Relaxed structures: C2/c Pd5B2(100) on Fm-3m K2Te(111)

2 cells of Pd5B2(100) on 2 of K2Te(111), with [001] along [10-1]; the film is strained by +5.0% and +0.3% in the plane and −2.1% along its normal. The learned potential PET-MAD placed the film on the substrate, for up to three pairs of terminations. DFT then relaxed up to 6 Å on each side of the interface, with the rest of the substrate held and the rest of the film rigid, and the same atoms of each slab alone.

The interface (16 B, 16 K, 40 Pd and 8 Te atoms), relaxed in r2SCAN+rVV10:
80
Lattice="5.7496 0 0 0 9.9585 0 0 0 43.2" pbc="T T F"
K 5.748 3.322 7.185
K 2.874 8.302 7.185
Te 0 0.001 8.29
Te 2.875 4.98 8.29
K 2.883 1.669 9.503
K 0.008 6.648 9.503
K 0 0 11.837
K 2.875 4.979 11.837
Te 2.875 1.66 13.011
Te 0 6.639 13.011
K 0 3.32 14.184
K 2.875 8.299 14.184
K 2.875 1.66 16.532
K 0 6.639 16.532
Te 0 3.32 17.705
Te 2.875 8.299 17.705
K 0 0 18.879
K 2.875 4.979 18.879
K 5.671 3.331 21.313
K 2.904 8.313 21.329
Te 2.774 4.982 22.274
Te 0.057 9.95 22.292
K 2.825 1.79 23.092
K 5.667 6.741 23.106
Pd 1.364 4.228 24.638
Pd 1.5 9.16 24.646
Pd 4.133 4.602 24.683
Pd 4.49 9.681 24.679
B 5.564 3.447 25.86
B 2.781 0.325 25.952
Pd 0.773 1.589 25.994
Pd 3.588 7.321 26.012
B 5.617 8.396 25.978
Pd 3.656 2.234 26.113
B 2.696 5.432 26.072
Pd 0.716 6.5 26.122
Pd 1.558 4.045 27.286
Pd 4.447 4.689 27.297
Pd 1.527 9.067 27.291
Pd 4.418 9.666 27.315
Pd 2.404 1.449 28.437
Pd 5.301 2.309 28.436
Pd 2.406 6.427 28.401
Pd 5.264 7.295 28.446
B 3.346 3.32 28.733
B 0.459 5.412 28.743
B 0.474 0.448 28.765
B 3.341 8.284 28.777
Pd 1.726 4.035 29.952
Pd 4.617 4.68 29.955
Pd 1.726 9.014 29.952
Pd 4.617 9.659 29.955
Pd 0.758 1.551 30.837
Pd 3.645 2.196 30.841
Pd 0.758 6.53 30.837
Pd 3.645 7.175 30.841
B 4.874 0.706 31.816
B 2.001 3.033 31.812
B 4.874 5.685 31.816
B 2.001 8.012 31.812
Pd 0.397 4.17 32.606
Pd 3.271 4.55 32.603
Pd 0.397 9.15 32.606
Pd 3.271 9.529 32.603
Pd 1.617 1.753 33.425
Pd 4.491 1.988 33.427
Pd 1.617 6.732 33.425
Pd 4.491 6.967 33.427
B 3.055 0.903 34.802
B 0.182 2.836 34.803
B 3.055 5.883 34.802
B 0.182 7.815 34.803
Pd 2.07 4.042 35.075
Pd 4.942 4.673 35.078
Pd 2.07 9.021 35.075
Pd 4.942 9.652 35.078
Pd 1.204 1.539 36.033
Pd 4.079 2.198 36.033
Pd 1.204 6.518 36.033
Pd 4.079 7.177 36.033

The strained slab of C2/c Pd5B2(100) alone (16 B and 40 Pd atoms), relaxed in r2SCAN+rVV10:
56
Lattice="5.7496 0 0 0 9.9585 0 0 0 25.6" pbc="T T F"
Pd 2.177 4.286 7.263
Pd 5.051 4.441 7.263
Pd 2.177 9.266 7.263
Pd 5.051 9.421 7.263
Pd 0.729 1.891 7.856
Pd 3.604 1.857 7.855
Pd 3.604 6.837 7.855
Pd 0.729 6.871 7.856
B 2.166 0.642 8.734
B 5.04 3.107 8.735
B 2.166 5.621 8.734
B 5.039 8.086 8.735
Pd 0.753 4.364 9.732
Pd 3.628 4.365 9.735
Pd 0.753 9.343 9.732
Pd 3.628 9.344 9.735
Pd 2.058 1.747 10.552
Pd 4.932 2.002 10.553
Pd 2.058 6.726 10.552
Pd 4.932 6.981 10.553
B 0.522 0.582 11.408
B 3.395 3.168 11.411
B 0.522 5.561 11.408
B 3.395 8.147 11.411
Pd 1.741 4.035 12.36
Pd 4.632 4.68 12.363
Pd 1.741 9.014 12.36
Pd 4.632 9.659 12.363
Pd 0.773 1.551 13.244
Pd 3.66 2.196 13.248
Pd 0.773 6.53 13.244
Pd 3.66 7.175 13.248
B 4.889 0.706 14.224
B 2.016 3.033 14.219
B 4.889 5.685 14.224
B 2.016 8.012 14.219
Pd 0.412 4.171 15.013
Pd 3.285 4.55 15.011
Pd 0.412 9.15 15.013
Pd 3.285 9.53 15.011
Pd 1.631 1.753 15.832
Pd 4.506 1.988 15.834
Pd 1.631 6.732 15.832
Pd 4.506 6.967 15.834
B 3.07 0.904 17.209
B 0.197 2.836 17.21
B 3.07 5.883 17.209
B 0.197 7.815 17.21
Pd 2.085 4.042 17.483
Pd 4.957 4.673 17.485
Pd 2.085 9.022 17.483
Pd 4.957 9.653 17.485
Pd 1.219 1.539 18.441
Pd 4.094 2.198 18.441
Pd 1.219 6.518 18.441
Pd 4.094 7.177 18.441

The interface (16 B, 16 K, 40 Pd and 8 Te atoms), relaxed in r2SCAN+rVV10:
80
Lattice="5.7496 0 0 0 9.9585 0 0 0 43.2" pbc="T T F"
K 5.748 3.322 7.31
K 2.874 8.302 7.31
Te 0 0.001 8.415
Te 2.875 4.98 8.415
K 2.883 1.669 9.628
K 0.008 6.648 9.628
K 0 0 11.962
K 2.875 4.979 11.962
Te 2.875 1.66 13.136
Te 0 6.639 13.136
K 0 3.32 14.309
K 2.875 8.299 14.309
K 2.875 1.66 16.657
K 0 6.639 16.657
Te 0 3.32 17.83
Te 2.875 8.299 17.83
K 0 0 19.004
K 2.875 4.979 19.004
K 2.887 8.32 21.441
K 5.699 3.345 21.468
Te 0.013 0.005 22.389
Te 2.81 5 22.414
K 2.868 1.773 23.068
K 0.02 6.74 23.086
Pd 1.358 4.194 24.772
Pd 4.111 4.748 24.818
Pd 1.371 9.233 24.767
Pd 4.366 9.674 24.798
Pd 5.097 2.362 25.879
Pd 2.117 6.652 25.863
Pd 2.218 1.56 25.999
Pd 4.985 7.26 25.985
B 0.171 5.348 26.098
B 3.04 8.557 26.054
B 0.204 0.458 26.206
B 3.103 3.452 26.156
Pd 1.539 4.171 27.422
Pd 4.423 4.684 27.446
Pd 1.493 9.116 27.422
Pd 4.359 9.678 27.445
Pd 0.481 1.648 28.276
Pd 3.395 2.246 28.299
Pd 0.507 6.606 28.281
Pd 3.347 7.188 28.281
B 4.649 0.897 29.487
B 1.775 2.971 29.461
B 4.643 5.879 29.457
B 1.768 7.944 29.467
Pd 5.637 4.005 29.846
Pd 2.749 4.839 29.847
Pd 5.617 8.976 29.84
Pd 2.742 9.818 29.836
Pd 0.694 1.581 30.931
Pd 3.57 2.284 30.932
Pd 0.694 6.56 30.931
Pd 3.57 7.263 30.932
Pd 1.54 3.961 32.182
Pd 4.41 4.882 32.178
Pd 1.54 8.94 32.182
Pd 4.41 9.861 32.178
B 2.449 0.915 32.26
B 5.33 2.954 32.264
B 2.449 5.895 32.26
B 5.33 7.933 32.264
Pd 0.848 1.522 33.545
Pd 3.725 2.336 33.546
Pd 0.848 6.501 33.545
Pd 3.725 7.316 33.546
Pd 5.732 3.984 34.712
Pd 2.856 4.851 34.714
Pd 5.732 8.963 34.712
Pd 2.856 9.831 34.714
B 1.065 0.62 35.475
B 3.94 3.238 35.474
B 1.065 5.599 35.475
B 3.94 8.217 35.474
Pd 4.914 1.415 35.894
Pd 2.04 2.441 35.893
Pd 4.914 6.394 35.894
Pd 2.04 7.421 35.893

The strained slab of C2/c Pd5B2(100) alone (16 B and 40 Pd atoms), relaxed in r2SCAN+rVV10:
56
Lattice="5.7496 0 0 0 9.9585 0 0 0 24" pbc="T T F"
Pd 0.249 4.324 6.572
Pd 3.123 4.54 6.572
Pd 0.249 9.303 6.572
Pd 3.124 9.52 6.572
Pd 1.686 1.916 7.172
Pd 4.56 1.969 7.171
Pd 1.685 6.897 7.171
Pd 4.56 6.947 7.171
B 0.238 0.663 8.034
B 3.113 3.222 8.034
B 0.238 5.643 8.034
B 3.114 8.201 8.034
Pd 1.598 4.315 9.044
Pd 4.473 4.55 9.045
Pd 1.598 9.295 9.044
Pd 4.473 9.529 9.045
Pd 0.231 1.841 9.779
Pd 3.106 2.045 9.779
Pd 0.231 6.82 9.779
Pd 3.106 7.024 9.779
B 4.599 0.88 11.021
B 1.724 3.007 11.017
B 4.599 5.859 11.019
B 1.724 7.987 11.017
Pd 5.655 4.053 11.455
Pd 2.779 4.813 11.454
Pd 5.656 9.032 11.455
Pd 2.779 9.793 11.454
Pd 0.704 1.592 12.461
Pd 3.579 2.296 12.461
Pd 0.704 6.571 12.461
Pd 3.579 7.275 12.461
Pd 1.55 3.973 13.712
Pd 4.42 4.894 13.708
Pd 1.55 8.952 13.712
Pd 4.42 9.873 13.708
B 2.459 0.927 13.789
B 5.339 2.965 13.794
B 2.459 5.906 13.789
B 5.339 7.944 13.794
Pd 0.858 1.534 15.074
Pd 3.735 2.348 15.075
Pd 0.858 6.513 15.074
Pd 3.735 7.327 15.075
Pd 5.741 3.995 16.241
Pd 2.866 4.863 16.244
Pd 5.741 8.975 16.241
Pd 2.866 9.842 16.244
B 1.074 0.631 17.004
B 3.949 3.249 17.004
B 1.074 5.61 17.004
B 3.949 8.229 17.004
Pd 4.924 1.427 17.423
Pd 2.049 2.453 17.422
Pd 4.924 6.406 17.423
Pd 2.049 7.432 17.422

The interface (16 B, 16 K, 40 Pd and 8 Te atoms), relaxed in r2SCAN+rVV10:
80
Lattice="5.7496 0 0 0 9.9585 0 0 0 43.2" pbc="T T F"
K 5.748 3.322 7.297
K 2.874 8.302 7.297
Te 0 0.001 8.402
Te 2.875 4.98 8.402
K 2.883 1.669 9.616
K 0.008 6.648 9.616
K 0 0 11.949
K 2.875 4.979 11.949
Te 2.875 1.66 13.123
Te 0 6.639 13.123
K 0 3.32 14.297
K 2.875 8.299 14.297
K 2.875 1.66 16.644
K 0 6.639 16.644
Te 0 3.32 17.817
Te 2.875 8.299 17.817
K 0 0 18.991
K 2.875 4.979 18.991
K 2.833 8.298 21.434
K 0.024 3.336 21.465
Te 5.707 0 22.32
Te 2.903 4.95 22.381
K 5.71 6.765 22.901
K 2.869 1.656 23.023
Pd 4.297 4.045 24.815
Pd 1.522 4.853 24.845
Pd 4.191 9.06 24.771
Pd 1.237 9.65 24.788
B 2.457 8.077 25.424
B 5.287 0.743 25.506
B 2.491 3.171 25.542
B 5.419 5.63 25.532
Pd 0.733 2.264 26.223
Pd 3.608 1.633 26.332
Pd 3.668 6.608 26.259
Pd 0.762 7.2 26.318
Pd 5.431 4.66 27.328
Pd 2.583 9.097 27.274
Pd 5.453 9.694 27.317
Pd 2.555 4.138 27.352
B 3.901 0.451 28.62
B 3.907 5.46 28.615
B 1.043 8.369 28.566
B 1.038 3.36 28.654
Pd 1.947 1.467 28.763
Pd 4.844 2.342 28.799
Pd 1.971 6.477 28.781
Pd 4.845 7.336 28.775
Pd 2.816 4.051 29.96
Pd 5.69 4.755 29.96
Pd 2.816 9.031 29.96
Pd 5.69 9.734 29.96
Pd 3.588 1.457 31.133
Pd 0.727 2.355 31.142
Pd 3.588 6.437 31.133
Pd 0.727 7.334 31.142
B 4.576 3.363 31.35
B 4.576 8.342 31.35
B 1.696 0.443 31.36
B 1.696 5.422 31.36
Pd 3.131 4.2 32.66
Pd 0.253 4.584 32.661
Pd 3.131 9.18 32.66
Pd 0.253 9.564 32.661
Pd 1.934 1.724 33.481
Pd 4.807 2.079 33.476
Pd 1.934 6.703 33.481
Pd 4.807 7.058 33.476
B 0.364 0.703 34.483
B 3.239 3.103 34.482
B 0.364 5.682 34.483
B 3.239 8.082 34.482
Pd 1.792 4.365 35.31
Pd 4.666 4.421 35.311
Pd 1.792 9.345 35.31
Pd 4.666 9.4 35.311
Pd 3.26 1.778 35.945
Pd 0.386 2.03 35.943
Pd 3.26 6.757 35.945
Pd 0.386 7.01 35.943

The strained slab of C2/c Pd5B2(100) alone (16 B and 40 Pd atoms), relaxed in r2SCAN+rVV10:
56
Lattice="5.7496 0 0 0 9.9585 0 0 0 24" pbc="T T F"
Pd 4.36 3.896 6.538
Pd 1.486 4.92 6.54
Pd 4.361 8.874 6.538
Pd 1.486 9.898 6.539
B 5.307 0.727 6.939
B 2.432 3.107 6.94
B 5.307 5.707 6.941
B 2.432 8.085 6.94
Pd 3.524 1.502 7.721
Pd 0.648 2.333 7.72
Pd 3.524 6.481 7.723
Pd 0.649 7.313 7.723
Pd 2.646 3.994 8.871
Pd 5.52 4.819 8.871
Pd 2.647 8.974 8.871
Pd 5.52 9.8 8.871
B 3.904 0.473 10.155
Pd 1.933 1.45 10.243
B 1.031 3.365 10.154
B 3.903 5.453 10.153
Pd 1.933 6.429 10.244
B 1.03 8.345 10.151
Pd 4.811 2.387 10.251
Pd 4.811 7.366 10.251
Pd 2.804 4.056 11.49
Pd 5.678 4.76 11.49
Pd 2.804 9.036 11.49
Pd 5.678 9.739 11.49
Pd 3.576 1.462 12.663
Pd 0.715 2.36 12.672
Pd 3.576 6.441 12.663
Pd 0.715 7.339 12.672
B 1.683 0.447 12.89
B 4.564 3.368 12.88
B 1.683 5.427 12.89
B 4.564 8.347 12.88
Pd 3.119 4.205 14.19
Pd 0.241 4.589 14.191
Pd 3.119 9.184 14.19
Pd 0.241 9.568 14.191
Pd 1.922 1.728 15.011
Pd 4.795 2.084 15.006
Pd 1.922 6.708 15.011
Pd 4.795 7.063 15.006
B 0.352 0.708 16.013
B 3.227 3.108 16.012
B 0.352 5.687 16.013
B 3.227 8.087 16.012
Pd 1.78 4.37 16.841
Pd 4.654 4.425 16.841
Pd 1.78 9.349 16.841
Pd 4.654 9.405 16.841
Pd 3.248 1.782 17.475
Pd 0.374 2.035 17.473
Pd 3.248 6.762 17.475
Pd 0.374 7.015 17.473
